Relaxed crystal structures

Na3AgSn2O6 (C2/m), relaxed in HSE06:
{"group": "C2/m", "cell": {"a": 5.628, "b": 9.698, "c": 5.833, "beta": 109.76}, "sites": [["Na", "2a", 0, 0, 0], ["Na", "4g", 0, 0.3447, 0], ["Ag", "2d", 0, 0.5, 0.5], ["Sn", "4h", 0, 0.1676, 0.5], ["O", "4i", 0.1892, 0, 0.7148], ["O", "8j", 0.2329, 0.192, 0.2876]]}

Na3AgSn2O6 (C2/m), relaxed in HSE06:
{"group": "C2/m", "cell": {"a": 5.507, "b": 9.727, "c": 5.852, "beta": 106.21}, "sites": [["Ag", "2a", 0, 0, 0], ["Na", "4g", 0, 0.3363, 0], ["Na", "2d", 0, 0.5, 0.5], ["Sn", "4h", 0, 0.1674, 0.5], ["O", "4i", 0.191, 0, 0.7026], ["O", "8j", 0.2531, 0.1888, 0.2957]]}
